Relaxed structures: Fm-3m Cu(100) on I4/m Hf5Te4(110)

9 cells of Cu(100) on 2 of Hf5Te4(110), with [011] along [001]; the film is strained by +3.9% and −4.4% in the plane and +1.1% along its normal. The learned potential PET-MAD placed the film on the substrate, for up to three pairs of terminations. DFT then relaxed up to 6 Å on each side of the interface, with the rest of the substrate held and the rest of the film rigid, and the same atoms of each slab alone.

The interface (Cu63Hf20Te16), relaxed in r2SCAN+rVV10:
99
Lattice="-7.5469 0 0 1.8867 -7.5406 0 0 0 40.32" pbc="T T F"
Te -3.775 -1.701 7.457
Te -0.001 -1.701 7.457
Hf -3.777 -7.111 7.875
Hf -0.004 -7.111 7.875
Te -5.661 -4.979 8.176
Te -1.887 -4.979 8.176
Hf -5.66 -2.447 9.559
Hf -1.887 -2.447 9.559
Hf -3.777 -0.007 10.068
Hf -0.004 -0.007 10.068
Hf -3.773 -5.115 10.427
Hf 0 -5.115 10.427
Te -3.773 -2.537 11.779
Te 0 -2.537 11.779
Hf -5.66 -0.436 12.446
Hf -1.887 -0.436 12.446
Te -5.66 -5.779 12.555
Te -1.887 -5.779 12.555
Te -5.66 -1.761 15.022
Te -1.887 -1.761 15.022
Hf -5.66 -7.104 15.131
Hf -1.887 -7.104 15.131
Te -0.009 -4.99 15.72
Te -3.767 -4.988 15.794
Hf -3.727 -2.409 17.146
Hf -0.056 -2.425 17.132
Hf -3.751 -7.532 17.524
Hf -0.022 -7.522 17.556
Hf -5.723 -5.114 17.92
Hf -1.817 -5.021 17.948
Te -5.685 -2.608 19.238
Te -1.864 -2.401 19.426
Te -3.757 -5.565 19.942
Hf -4.009 -0.453 20.014
Hf -7.311 -0.411 20.002
Te -0.011 -5.843 20.114
Cu -5.784 -1.911 22.023
Cu -3.755 -6.962 22.202
Cu -3.276 -1.911 22.246
Cu -0.788 -1.916 22.179
Cu -6.094 -4.431 22.291
Cu -3.573 -4.38 22.297
Cu -1.046 -4.427 22.308
Cu -1.219 -6.957 22.357
Cu 1.258 -6.955 22.361
Cu 0.324 -3.154 24.011
Cu -4.734 -3.138 24.009
Cu -6.945 -0.699 23.988
Cu -4.476 -0.666 24.01
Cu -4.913 -5.687 24.051
Cu -2.415 -5.677 24.052
Cu 0.116 -5.672 24.122
Cu -2.19 -3.176 24.052
Cu -1.935 -0.698 24.073
Cu -3.743 -6.951 25.834
Cu -1.237 -6.951 25.847
Cu 1.303 -6.964 25.843
Cu -3.562 -4.422 25.848
Cu -5.851 -1.913 25.844
Cu -3.341 -1.919 25.846
Cu -6.069 -4.416 25.856
Cu -1.045 -4.421 25.869
Cu -0.804 -1.928 25.856
Cu -4.907 -5.688 27.651
Cu -2.391 -5.688 27.651
Cu 0.125 -5.688 27.651
Cu -4.697 -3.175 27.651
Cu -2.182 -3.175 27.651
Cu 0.334 -3.175 27.651
Cu -7.003 -0.661 27.651
Cu -4.487 -0.661 27.651
Cu -1.972 -0.661 27.651
Cu -3.752 -6.942 29.429
Cu -1.237 -6.942 29.429
Cu 1.279 -6.942 29.429
Cu -6.058 -4.429 29.429
Cu -3.543 -4.429 29.429
Cu -1.027 -4.429 29.429
Cu -5.849 -1.915 29.429
Cu -3.333 -1.915 29.429
Cu -0.817 -1.915 29.429
Cu -4.909 -5.689 31.227
Cu -2.393 -5.689 31.227
Cu 0.122 -5.689 31.227
Cu -4.699 -3.175 31.227
Cu -2.184 -3.175 31.227
Cu 0.332 -3.175 31.227
Cu -7.005 -0.662 31.227
Cu -4.489 -0.662 31.227
Cu -1.974 -0.662 31.227
Cu -3.755 -6.945 32.967
Cu -1.239 -6.945 32.967
Cu 1.277 -6.945 32.967
Cu -6.061 -4.432 32.967
Cu -3.545 -4.432 32.967
Cu -1.029 -4.432 32.967
Cu -5.851 -1.918 32.967
Cu -3.335 -1.918 32.967
Cu -0.82 -1.918 32.967

The strained slab of Fm-3m Cu(100) alone (Cu63), relaxed in r2SCAN+rVV10:
63
Lattice="-7.5469 0 0 1.8867 -7.5406 0 0 0 24" pbc="T T F"
Cu -3.755 -6.938 6.638
Cu -1.24 -6.938 6.638
Cu 1.276 -6.938 6.638
Cu -6.061 -4.425 6.638
Cu -3.546 -4.425 6.638
Cu -1.03 -4.425 6.638
Cu -5.852 -1.911 6.638
Cu -3.336 -1.911 6.638
Cu -0.821 -1.911 6.638
Cu -4.909 -5.681 8.385
Cu -2.393 -5.681 8.385
Cu 0.123 -5.681 8.385
Cu -4.699 -3.168 8.385
Cu -2.183 -3.168 8.385
Cu 0.332 -3.168 8.385
Cu -7.005 -0.654 8.385
Cu -4.489 -0.654 8.385
Cu -1.974 -0.654 8.385
Cu -3.755 -6.938 10.198
Cu -1.24 -6.938 10.198
Cu 1.276 -6.938 10.198
Cu -6.061 -4.425 10.198
Cu -3.546 -4.425 10.198
Cu -1.03 -4.425 10.198
Cu -5.852 -1.911 10.198
Cu -3.336 -1.911 10.198
Cu -0.821 -1.911 10.198
Cu -4.908 -5.681 11.998
Cu -2.392 -5.681 11.998
Cu 0.123 -5.681 11.998
Cu -4.698 -3.168 11.998
Cu -2.183 -3.168 11.998
Cu 0.333 -3.168 11.998
Cu -7.004 -0.654 11.998
Cu -4.489 -0.654 11.998
Cu -1.973 -0.654 11.998
Cu -3.753 -6.935 13.776
Cu -1.238 -6.935 13.776
Cu 1.278 -6.935 13.776
Cu -6.06 -4.422 13.776
Cu -3.544 -4.422 13.776
Cu -1.028 -4.422 13.776
Cu -5.85 -1.908 13.776
Cu -3.334 -1.908 13.776
Cu -0.819 -1.908 13.776
Cu -4.91 -5.682 15.573
Cu -2.394 -5.682 15.573
Cu 0.121 -5.682 15.573
Cu -4.7 -3.169 15.573
Cu -2.185 -3.169 15.573
Cu 0.331 -3.169 15.573
Cu -7.006 -0.655 15.573
Cu -4.491 -0.655 15.573
Cu -1.975 -0.655 15.573
Cu -3.756 -6.938 17.314
Cu -1.24 -6.938 17.314
Cu 1.275 -6.938 17.314
Cu -6.062 -4.425 17.314
Cu -3.546 -4.425 17.314
Cu -1.031 -4.425 17.314
Cu -5.852 -1.911 17.314
Cu -3.337 -1.911 17.314
Cu -0.821 -1.911 17.314
